Relaxed structures from a DFT study of interstitial S inside the layer in free-standing monolayer 1T-ZrS2

They can include metastable forms and reference structures, such as a clean host or a free molecule. Learned potentials proposed many of the starting structures, and made any amorphous part.

A slab (S73Zr36), relaxed in HSE06:
109
Lattice="22.0655 0 0 -11.0328 19.1093 0 0 0 19" pbc="T T F"
S 1.827 7.425 7.614
S 5.53 7.424 7.613
S 9.215 7.427 7.65
S -3.699 10.626 7.648
S -0.02 10.628 7.612
S 3.677 10.629 7.614
S -1.858 13.815 7.648
S 5.5 1.044 7.706
S 9.211 1.049 7.68
S -0.037 4.214 7.727
S 3.69 4.244 7.657
S 7.37 4.23 7.651
S 11.065 4.228 7.682
S -1.868 7.417 7.661
S 12.891 7.423 7.679
S 16.555 7.416 7.693
S 7.364 10.607 7.655
S 11.04 10.639 7.703
S 14.703 10.634 7.681
S -5.545 13.818 7.686
S 1.836 13.834 7.66
S 5.527 13.85 7.726
S -3.696 16.985 7.682
S 0.017 16.989 7.693
S 12.923 1.041 7.753
S 1.846 1.08 7.79
S 14.754 4.213 7.753
S 18.4 4.201 7.79
S 9.182 13.786 7.787
S 12.836 13.855 7.786
S -7.42 16.991 7.787
S 3.723 16.999 7.79
S 16.721 0.963 8.038
S 10.924 17.05 8.031
S 20.147 0.954 8.057
S 7.409 17.11 8.056
Zr 3.686 6.388 9.048
Zr 5.505 9.538 9.047
Zr 1.828 9.561 9.026
Zr 7.383 0.004 9.107
Zr 5.539 3.196 9.106
Zr 9.21 3.18 9.099
Zr 1.873 3.252 9.144
Zr -0.009 6.39 9.073
Zr 7.366 6.364 9.065
Zr 11.045 6.359 9.098
Zr 14.729 6.35 9.14
Zr 9.196 9.53 9.104
Zr 12.882 9.529 9.106
Zr -5.517 9.555 9.101
Zr -1.846 9.559 9.059
Zr -7.357 12.742 9.13
Zr -3.679 12.741 9.094
Zr -0.007 12.745 9.059
Zr 3.656 12.738 9.072
Zr 7.314 12.676 9.141
Zr -5.519 15.925 9.131
Zr -1.839 15.926 9.101
Zr 0.026 19.103 9.14
Zr 3.733 0.008 9.224
Zr 12.883 3.178 9.156
Zr 18.379 6.37 9.159
Zr 11.054 12.687 9.222
Zr 1.834 15.933 9.158
Zr 14.755 0.011 9.253
Zr 0.114 0.123 9.293
Zr 16.563 3.141 9.253
Zr -1.844 3.21 9.26
Zr 9.144 15.764 9.29
Zr 5.492 15.918 9.259
Zr 12.866 15.928 9.311
Zr 7.481 19.037 9.831
S 7.37 2.131 10.537
S 5.521 5.334 10.504
S 9.189 5.311 10.518
S 1.862 5.384 10.526
S -3.666 8.529 10.536
S 0.005 8.521 10.488
S 3.663 8.502 10.476
S 7.336 8.477 10.503
S 11.033 8.477 10.535
S 14.716 8.505 10.547
S 5.463 11.621 10.524
S -5.506 11.677 10.54
S -1.837 11.677 10.503
S 1.818 11.66 10.488
S -0.025 14.835 10.536
S -3.671 14.855 10.54
S -1.846 18.037 10.548
S 11.018 2.125 10.563
S 3.72 2.177 10.58
S 12.863 5.32 10.563
S -1.809 5.392 10.597
S 16.545 5.368 10.613
S 9.169 11.614 10.578
S 12.9 11.639 10.588
S -7.311 14.837 10.623
S 3.62 14.796 10.596
S -5.468 18.042 10.59
S 1.786 18.022 10.613
S 14.671 2.146 10.664
S 0.099 2.298 10.682
S 7.255 14.691 10.68
S 11.054 14.776 10.703
S -9.109 18.072 10.705
S 18.375 2.315 10.822
S 5.344 17.964 10.821
S 8.546 17.23 11.386
S 9.578 19.02 11.388

A slab (S73Zr36, charge -2), relaxed in HSE06:
109
Lattice="22.0655 0 0 -11.0328 19.1093 0 0 0 19" pbc="T T F"
S 9.194 7.436 7.395
S 7.339 4.198 7.454
S 11.048 4.199 7.451
S 5.476 7.441 7.46
S 12.912 7.442 7.458
S 7.331 10.655 7.492
S 11.058 10.656 7.493
S 9.193 0.976 7.567
S 3.669 4.23 7.559
S 14.72 4.231 7.554
S 1.744 7.404 7.639
S 16.645 7.405 7.637
S 3.624 10.655 7.577
S 14.764 10.656 7.579
S 9.195 13.803 7.621
S 5.441 0.973 7.663
S 12.946 0.973 7.657
S -3.642 10.62 7.669
S -0.035 10.62 7.668
S -5.502 13.83 7.699
S -1.839 13.797 7.69
S 1.824 13.829 7.694
S 5.498 13.893 7.697
S 12.891 13.894 7.702
S -3.699 16.938 7.693
S 0.02 16.938 7.69
S -1.838 7.384 7.766
S -7.398 16.993 7.825
S 3.721 16.992 7.818
S 1.655 0.921 8.008
S 16.735 0.922 8.002
S -0.197 4.136 7.98
S 18.587 4.136 7.977
S 7.343 17.188 8.033
S 11.048 17.188 8.036
S 20.228 1.044 8.338
Zr 7.351 6.361 8.828
Zr 11.037 6.361 8.825
Zr 9.194 3.174 8.885
Zr 5.514 9.551 8.909
Zr 9.194 9.552 8.856
Zr 12.874 9.551 8.909
Zr 1.828 3.171 9.037
Zr 5.509 3.169 8.975
Zr 12.88 3.169 8.969
Zr 16.561 3.171 9.032
Zr 3.668 6.361 8.967
Zr 14.721 6.361 8.963
Zr -5.507 9.538 9.045
Zr 1.83 9.538 9.045
Zr 7.352 12.742 9.031
Zr 11.036 12.742 9.034
Zr -1.838 9.519 9.145
Zr -7.357 12.745 9.083
Zr -3.678 12.732 9.127
Zr 0.001 12.732 9.125
Zr 3.681 12.745 9.079
Zr -1.839 15.919 9.134
Zr 9.194 15.927 9.093
Zr -3.69 19.1 9.06
Zr 0.013 19.1 9.056
Zr 0.001 6.31 9.223
Zr 18.388 6.31 9.221
Zr -5.541 15.933 9.192
Zr 1.864 15.933 9.186
Zr 3.633 0.021 9.267
Zr 14.756 0.021 9.259
Zr 5.562 15.941 9.29
Zr 12.827 15.941 9.296
Zr 18.506 0.064 9.977
Zr 21.948 0.064 9.979
Zr 20.227 3.044 9.951
S 5.578 5.338 10.346
S 9.195 5.327 10.274
S 12.811 5.337 10.342
S 7.377 8.461 10.293
S 11.012 8.46 10.293
S 7.398 2.166 10.399
S 10.993 2.165 10.395
S 3.729 8.492 10.4
S 14.659 8.49 10.399
S 5.526 11.603 10.434
S 9.193 11.585 10.398
S 12.862 11.601 10.436
S 3.805 2.2 10.537
S 14.584 2.199 10.53
S 1.962 5.376 10.519
S 16.426 5.375 10.515
S -5.531 11.647 10.516
S 1.855 11.649 10.514
S -1.837 18.07 10.513
S -3.716 8.537 10.565
S 0.039 8.538 10.565
S -1.838 11.678 10.56
S 7.353 14.709 10.586
S 11.034 14.709 10.589
S -7.319 14.788 10.619
S -3.658 14.842 10.579
S -0.017 14.843 10.576
S 3.642 14.789 10.614
S -5.441 18.055 10.601
S 1.765 18.054 10.595
S -1.839 5.48 10.82
S 0.48 2.403 10.937
S 17.908 2.403 10.933
S -9.042 17.966 10.874
S 5.363 17.966 10.868
S 9.194 17.498 10.976
S 20.226 1.072 11.605

A slab (S73Zr36, charge -2), relaxed in HSE06:
109
Lattice="22.0655 0 0 -11.0328 19.1093 0 0 0 19" pbc="T T F"
S 5.519 7.43 7.543
S 5.485 1.029 7.639
S 9.202 1.039 7.615
S 3.669 4.225 7.586
S 7.362 4.227 7.568
S 11.059 4.229 7.597
S -1.861 7.421 7.617
S 1.818 7.427 7.563
S 9.212 7.435 7.565
S 12.894 7.435 7.608
S 16.562 7.424 7.635
S -3.69 10.625 7.614
S -0.017 10.628 7.581
S 3.671 10.637 7.563
S 7.369 10.636 7.583
S 14.713 10.64 7.633
S 11.044 10.661 7.632
S -1.852 13.81 7.618
S 1.837 13.827 7.62
S -3.695 16.974 7.641
S 0.013 16.979 7.643
S 1.778 1.016 7.715
S 12.918 1.036 7.671
S -0.04 4.211 7.662
S 14.755 4.217 7.668
S 18.402 4.212 7.718
S -5.536 13.814 7.654
S 12.856 13.843 7.72
S 5.527 13.854 7.662
S 9.202 13.88 7.712
S -7.397 16.98 7.724
S 3.714 16.991 7.721
S 16.714 0.966 7.884
S 11.006 17.003 7.933
S 20.193 1 7.952
S 7.39 17.046 7.951
Zr 5.508 3.179 9.012
Zr 9.2 3.175 9.015
Zr -0.005 6.353 9.04
Zr 3.666 6.364 8.98
Zr 7.353 6.371 8.977
Zr 11.044 6.369 9.011
Zr -1.839 9.548 9.032
Zr 1.84 9.554 8.994
Zr 5.516 9.568 8.978
Zr 9.195 9.565 9.008
Zr 12.871 9.564 9.043
Zr 0.006 12.744 9.035
Zr 3.69 12.753 9.041
Zr 3.636 0.004 9.146
Zr 1.822 3.154 9.06
Zr 12.894 3.172 9.059
Zr 14.734 6.348 9.065
Zr 18.391 6.349 9.108
Zr 16.546 9.552 9.062
Zr -3.684 12.744 9.063
Zr 7.374 12.771 9.058
Zr 11.008 12.774 9.14
Zr 14.693 12.753 9.106
Zr -5.536 15.934 9.111
Zr -1.838 15.929 9.069
Zr 1.858 15.933 9.113
Zr -3.685 19.105 9.053
Zr 0.031 19.1 9.073
Zr 14.799 0.004 9.159
Zr 16.59 3.107 9.159
Zr 20.217 3.154 9.205
Zr 5.538 15.949 9.206
Zr 12.846 15.939 9.24
Zr 22.041 0.006 9.363
Zr 9.175 15.946 9.362
Zr 7.576 18.981 9.685
S 5.523 5.324 10.422
S 9.186 5.315 10.431
S 3.68 8.493 10.414
S 7.346 8.481 10.42
S 7.36 2.141 10.461
S 11.021 2.135 10.482
S 3.708 2.167 10.513
S 12.857 5.316 10.478
S -1.814 5.394 10.549
S 1.869 5.354 10.459
S 16.536 5.351 10.541
S -3.67 8.522 10.495
S 0.014 8.513 10.451
S 11.022 8.481 10.455
S 14.706 8.497 10.486
S 5.494 11.63 10.457
S 9.173 11.63 10.508
S 12.881 11.641 10.528
S -5.501 11.666 10.506
S -1.832 11.673 10.473
S 1.83 11.655 10.452
S -0.02 14.84 10.501
S -3.661 14.853 10.51
S -1.844 18.049 10.495
S 1.798 18.038 10.546
S -5.481 18.057 10.536
S 14.681 2.142 10.571
S -7.298 14.828 10.588
S 3.617 14.798 10.551
S 0.083 2.298 10.652
S 18.376 2.293 10.734
S 7.248 14.704 10.651
S 11.092 14.78 10.685
S -9.094 18.036 10.688
S 5.364 17.973 10.735
S 8.503 17.253 11.457
S 9.538 19.044 11.457

A slab (S73Zr36, charge +2), relaxed in rev-vdW-DF2:
109
Lattice="21.9866 0 0 -10.9933 19.041 0 0 0 19" pbc="T T F"
S -1.082 2.741 7.403
S 20.402 0.973 8.448
S 1.849 13.742 8.44
S 12.8 1.123 8.531
S 0.198 4.061 8.45
S -3.733 10.567 8.532
S -0.014 10.555 8.457
S 3.695 10.554 8.478
S -1.861 13.747 8.476
S 5.532 13.737 8.477
S -3.676 16.932 8.547
S 3.677 16.949 8.456
S -0.01 16.952 8.476
S 5.522 1.055 8.609
S 9.158 1.088 8.571
S 16.513 1.097 8.58
S 7.336 4.234 8.618
S 10.986 4.258 8.629
S 14.635 4.263 8.636
S 18.183 4.312 8.582
S 1.762 7.324 8.558
S -1.854 7.365 8.581
S 5.494 7.372 8.583
S 9.156 7.401 8.629
S 16.451 7.409 8.636
S 7.341 10.571 8.575
S 10.994 10.584 8.628
S 14.631 10.57 8.629
S -5.524 13.739 8.57
S 12.827 13.744 8.616
S 9.188 13.77 8.581
S -7.314 16.905 8.608
S 7.364 17.026 8.556
S 11.063 16.965 8.65
S 1.899 1.02 8.687
S 3.664 4.151 8.652
S 12.809 7.414 8.656
Zr 14.582 0.012 9.898
Zr 20.027 3.247 9.874
Zr 1.869 9.549 9.879
Zr -1.881 9.58 9.899
Zr 0.002 12.7 9.878
Zr 3.664 12.694 9.923
Zr 5.49 15.821 9.877
Zr -1.814 15.857 9.929
Zr 1.827 15.863 9.878
Zr 3.66 6.319 10.009
Zr 5.502 9.509 10.015
Zr -3.665 12.706 9.979
Zr 7.341 12.695 10.014
Zr -5.459 15.836 10.03
Zr 9.183 15.884 10.007
Zr -3.618 19.024 10.031
Zr -0.011 19.036 9.979
Zr 5.567 3.176 10.074
Zr 9.177 3.177 10.078
Zr 12.796 3.2 10.083
Zr 16.41 3.196 10.105
Zr 7.325 6.353 10.08
Zr 10.973 6.363 10.108
Zr 14.621 6.368 10.114
Zr 18.263 6.405 10.105
Zr -0.055 6.523 10.139
Zr 9.152 9.526 10.057
Zr 12.802 9.53 10.107
Zr 16.452 9.533 10.083
Zr 10.986 12.694 10.079
Zr 14.662 12.678 10.078
Zr 12.859 15.805 10.073
Zr -7.213 18.974 10.055
Zr 7.149 19 10.136
Zr 1.979 3.04 10.248
Zr -10.804 18.979 10.245
S 18.373 2.149 11.428
S -0.083 2.162 11.422
S -1.837 5.228 11.429
S 1.758 5.269 11.433
S 3.615 8.472 11.413
S -1.794 11.638 11.383
S 1.824 11.628 11.351
S 5.461 11.657 11.418
S -3.604 14.792 11.441
S 0.033 14.791 11.353
S 3.668 14.821 11.35
S 7.296 14.848 11.412
S -1.787 17.939 11.441
S 1.85 17.949 11.382
S 9.142 18.058 11.43
S 7.358 2.084 11.518
S 10.993 2.072 11.497
S 14.63 2.061 11.484
S 5.467 5.295 11.51
S 9.139 5.285 11.537
S -3.632 8.514 11.485
S -0.014 8.544 11.453
S 7.294 8.48 11.503
S 10.962 8.481 11.546
S -5.46 11.658 11.497
S 9.129 11.658 11.502
S 12.818 11.658 11.537
S -7.287 14.8 11.517
S 10.973 14.832 11.509
S -5.421 17.939 11.512
S 5.42 17.955 11.451
S 3.767 2.042 11.597
S 12.805 5.283 11.556
S 16.476 5.297 11.559
S 14.652 8.483 11.556
S -9.047 17.93 11.595

A slab (S73Zr36), relaxed in rev-vdW-DF2:
109
Lattice="21.9866 0 0 -10.9933 19.041 0 0 0 19" pbc="T T F"
S 9.158 7.407 7.609
S 9.157 1.013 7.738
S 7.293 4.188 7.69
S 11.022 4.188 7.691
S 5.437 7.401 7.689
S 12.877 7.401 7.691
S 3.619 10.604 7.737
S 7.302 10.631 7.688
S 11.013 10.631 7.689
S 14.695 10.604 7.738
S -3.648 10.568 7.8
S -0.025 10.568 7.799
S -5.501 13.778 7.799
S -1.836 13.754 7.765
S 1.829 13.778 7.798
S -3.689 16.916 7.799
S 0.017 16.917 7.799
S 5.41 1.003 7.867
S 12.905 1.004 7.868
S 3.582 4.188 7.884
S 14.732 4.189 7.887
S 1.737 7.363 7.867
S 16.576 7.363 7.869
S 9.157 13.844 7.883
S 5.485 13.855 7.866
S 12.83 13.854 7.866
S -1.836 7.344 8.006
S -7.387 16.959 8.004
S 3.715 16.96 8.004
S 1.663 0.935 8.333
S 16.65 0.936 8.334
S -0.196 4.154 8.333
S 18.508 4.154 8.335
S 7.298 17.133 8.332
S 11.016 17.133 8.332
S 20.15 1.06 9.044
Zr 9.157 3.186 9.135
Zr 7.327 6.35 9.065
Zr 10.988 6.35 9.066
Zr 5.502 9.517 9.133
Zr 9.157 9.521 9.064
Zr 12.813 9.517 9.135
Zr 7.348 0.007 9.239
Zr 10.965 0.007 9.24
Zr 5.494 3.189 9.244
Zr 12.82 3.189 9.246
Zr 3.672 6.344 9.244
Zr 14.642 6.344 9.247
Zr 1.844 9.541 9.239
Zr 16.47 9.541 9.241
Zr -3.662 12.7 9.227
Zr -0.01 12.7 9.226
Zr 3.652 12.673 9.238
Zr 7.335 12.689 9.242
Zr 10.979 12.688 9.243
Zr 14.662 12.674 9.239
Zr -1.836 15.863 9.226
Zr -1.836 9.54 9.293
Zr -5.486 15.861 9.292
Zr 1.813 15.861 9.291
Zr 3.751 0.011 9.501
Zr 14.563 0.011 9.501
Zr 1.831 3.177 9.532
Zr 16.483 3.178 9.536
Zr 0.049 6.423 9.502
Zr 18.265 6.424 9.503
Zr 5.454 15.787 9.5
Zr 12.859 15.787 9.501
Zr 9.157 15.866 9.531
Zr -1.836 3.443 10.196
Zr -10.766 18.909 10.195
Zr 7.093 18.909 10.195
S 9.157 5.321 10.54
S 7.35 8.45 10.539
S 10.963 8.451 10.54
S 7.383 2.137 10.647
S 10.931 2.137 10.648
S 5.567 5.335 10.634
S 12.746 5.335 10.637
S 3.706 8.506 10.646
S 14.608 8.506 10.649
S 5.48 11.579 10.646
S 9.157 11.552 10.633
S 12.833 11.579 10.647
S -5.493 11.644 10.694
S 1.82 11.643 10.692
S -1.836 11.681 10.708
S -3.632 14.791 10.708
S -0.04 14.791 10.707
S -1.837 17.976 10.693
S -3.7 8.6 10.807
S 0.028 8.6 10.806
S -7.233 14.717 10.806
S 3.56 14.717 10.805
S -5.368 17.946 10.806
S 1.696 17.945 10.806
S 3.855 2.152 10.864
S 14.459 2.151 10.866
S 1.955 5.443 10.864
S 16.36 5.444 10.867
S 7.257 14.627 10.863
S 11.057 14.627 10.863
S 20.15 1.059 11.148
S -1.836 5.649 11.221
S -8.855 17.806 11.22
S 5.183 17.806 11.22
S 0.499 2.408 11.388
S 17.815 2.409 11.391
S 9.158 17.403 11.388

A slab (S73Zr36, charge -1, net moment 1 μB), relaxed in rev-vdW-DF2:
109
Lattice="21.9866 0 0 -10.9933 19.041 0 0 0 19" pbc="T T F"
S 9.161 7.396 7.441
S 7.316 4.188 7.513
S 11.006 4.188 7.513
S 5.468 7.406 7.49
S 12.855 7.406 7.49
S 7.309 10.604 7.486
S 11.014 10.604 7.486
S 9.161 13.747 7.537
S 9.161 0.998 7.603
S 3.668 4.224 7.574
S 14.654 4.224 7.574
S 1.759 7.38 7.624
S 16.563 7.379 7.625
S -3.633 10.586 7.646
S -0.032 10.586 7.646
S 3.618 10.607 7.562
S 14.704 10.607 7.562
S 5.476 13.833 7.641
S 12.847 13.834 7.642
S 5.438 0.997 7.671
S 12.884 0.997 7.671
S -1.832 7.369 7.723
S -5.476 13.787 7.664
S -1.832 13.76 7.67
S 1.811 13.786 7.663
S -3.678 16.899 7.684
S 0.013 16.899 7.684
S -7.355 16.944 7.771
S 3.69 16.944 7.769
S 1.673 0.937 7.932
S 16.65 0.937 7.933
S -0.181 4.131 7.895
S 18.503 4.131 7.895
S 7.307 17.128 7.92
S 11.016 17.128 7.921
S 20.154 1.03 8.202
Zr 7.328 6.342 8.902
Zr 10.994 6.342 8.902
Zr 5.491 9.509 8.933
Zr 9.161 9.514 8.893
Zr 12.831 9.509 8.934
Zr 1.837 3.172 9.016
Zr 5.5 3.166 9.042
Zr 9.161 3.17 8.969
Zr 12.823 3.166 9.042
Zr 16.485 3.172 9.017
Zr 3.656 6.345 9.01
Zr 14.667 6.345 9.011
Zr -5.486 9.512 9.046
Zr 1.821 9.512 9.046
Zr 7.31 12.675 9.012
Zr 11.012 12.675 9.012
Zr 9.161 15.815 8.955
Zr -1.832 9.493 9.134
Zr -7.322 12.698 9.055
Zr -3.662 12.69 9.12
Zr -0.002 12.69 9.12
Zr 3.657 12.698 9.054
Zr -1.832 15.864 9.143
Zr -3.671 19.034 9.094
Zr 0.006 19.034 9.094
Zr 3.641 0.022 9.244
Zr 14.681 0.021 9.243
Zr 0.004 6.305 9.189
Zr 18.319 6.305 9.19
Zr -5.514 15.877 9.176
Zr 1.849 15.877 9.175
Zr 5.525 15.87 9.224
Zr 12.798 15.869 9.226
Zr 18.404 0.025 9.812
Zr 21.905 0.026 9.81
Zr 20.155 3.057 9.778
S 5.542 5.326 10.427
S 9.161 5.318 10.376
S 12.78 5.326 10.427
S 3.706 8.478 10.446
S 7.346 8.454 10.36
S 10.976 8.454 10.361
S 14.616 8.478 10.446
S 5.509 11.59 10.45
S 9.161 11.576 10.41
S 7.359 2.151 10.483
S 10.963 2.151 10.483
S 1.925 5.347 10.542
S 16.397 5.347 10.542
S -5.516 11.617 10.526
S 1.852 11.617 10.526
S 12.813 11.59 10.45
S 7.36 14.697 10.534
S 10.961 14.697 10.535
S 3.742 2.184 10.569
S 14.58 2.184 10.569
S -3.697 8.498 10.573
S 0.032 8.498 10.573
S -1.832 11.637 10.573
S -7.314 14.747 10.604
S 3.65 14.747 10.602
S -3.655 14.792 10.594
S -0.01 14.792 10.594
S -5.445 17.987 10.622
S -1.832 18 10.563
S 1.78 17.986 10.622
S -1.832 5.423 10.777
S -9.046 17.903 10.829
S 5.38 17.902 10.829
S 0.38 2.391 10.889
S 17.942 2.391 10.89
S 9.16 17.428 10.932
S 20.155 0.733 11.559

A slab (S73Zr36, charge -2), relaxed in rev-vdW-DF2:
109
Lattice="21.9866 0 0 -10.9933 19.041 0 0 0 19" pbc="T T F"
S 9.162 7.405 7.387
S 7.314 4.187 7.459
S 11.008 4.188 7.461
S 5.45 7.414 7.459
S 12.868 7.413 7.457
S 7.299 10.612 7.461
S 11.022 10.611 7.457
S 5.428 0.989 7.642
S 9.16 0.99 7.557
S 12.896 0.989 7.642
S 3.661 4.23 7.555
S 14.66 4.227 7.553
S 1.738 7.379 7.642
S 16.586 7.381 7.642
S 3.605 10.61 7.557
S 14.717 10.613 7.558
S 5.473 13.847 7.641
S 9.159 13.756 7.553
S 12.853 13.848 7.642
S -3.628 10.581 7.66
S -0.038 10.583 7.661
S -5.477 13.782 7.66
S -1.831 13.753 7.666
S 1.808 13.783 7.66
S -3.68 16.891 7.662
S 0.015 16.889 7.66
S -1.834 7.366 7.769
S -7.363 16.943 7.769
S 3.697 16.944 7.77
S 1.647 0.928 7.961
S 16.674 0.928 7.962
S -0.205 4.135 7.961
S 18.527 4.137 7.962
S 7.308 17.15 7.963
S 11.014 17.15 7.964
S 20.154 1.058 8.303
Zr 7.325 6.345 8.84
Zr 10.996 6.345 8.847
Zr 9.16 9.524 8.846
Zr 9.161 3.172 8.914
Zr 5.495 9.521 8.914
Zr 12.827 9.521 8.91
Zr 1.822 3.168 9.017
Zr 5.489 3.167 8.999
Zr 12.832 3.167 9
Zr 16.5 3.168 9.017
Zr 3.655 6.343 9
Zr 14.667 6.344 8.991
Zr 7.326 12.702 9
Zr 10.995 12.703 8.991
Zr 9.161 15.878 9.017
Zr -5.49 9.512 9.06
Zr 1.824 9.512 9.058
Zr -7.333 12.705 9.061
Zr -3.666 12.693 9.12
Zr 0.001 12.693 9.127
Zr 3.667 12.705 9.053
Zr -1.833 15.869 9.127
Zr -3.676 19.038 9.059
Zr 0.011 19.038 9.054
Zr 3.624 0.027 9.241
Zr 14.697 0.028 9.244
Zr 0.004 6.299 9.24
Zr 18.317 6.299 9.246
Zr -1.832 9.492 9.164
Zr -5.522 15.882 9.164
Zr 1.857 15.882 9.165
Zr 5.54 15.888 9.244
Zr 12.781 15.887 9.246
Zr 18.432 0.064 9.948
Zr 21.876 0.064 9.948
Zr 20.154 3.047 9.948
S 9.159 5.32 10.318
S 7.355 8.446 10.318
S 10.968 8.448 10.319
S 7.369 2.157 10.437
S 10.953 2.155 10.436
S 5.562 5.327 10.39
S 12.763 5.327 10.39
S 3.72 8.477 10.437
S 14.601 8.475 10.434
S 5.51 11.581 10.436
S 9.163 11.563 10.39
S 12.808 11.581 10.434
S -5.518 11.624 10.531
S 1.856 11.623 10.53
S -1.831 18.01 10.531
S 3.781 2.186 10.556
S 14.541 2.187 10.557
S 1.952 5.355 10.556
S 16.366 5.355 10.555
S -3.705 8.518 10.605
S 0.041 8.517 10.603
S -1.834 11.652 10.584
S -7.302 14.747 10.606
S 3.637 14.745 10.603
S 7.332 14.672 10.557
S 10.988 14.67 10.555
S -3.652 14.8 10.584
S -0.013 14.802 10.586
S -5.43 17.991 10.604
S 1.763 17.992 10.603
S 0.488 2.397 10.942
S 17.835 2.398 10.942
S -1.831 5.46 10.854
S 9.161 17.42 10.942
S -9.013 17.899 10.854
S 5.349 17.898 10.854
S 20.154 1.057 11.613
